Relaxed crystal structures

BaTi4O6 (P4/mmm), relaxed in r2SCAN:
{"group": "P4/mmm", "cell": {"a": 4.006, "c": 8.249}, "sites": [["Ba", "1a", 0, 0, 0], ["Ti", "2e", 0, 0.5, 0.5], ["Ti", "2h", 0.5, 0.5, 0.2375], ["O", "1b", 0, 0, 0.5], ["O", "1c", 0.5, 0.5, 0], ["O", "4i", 0, 0.5, 0.2499]]}
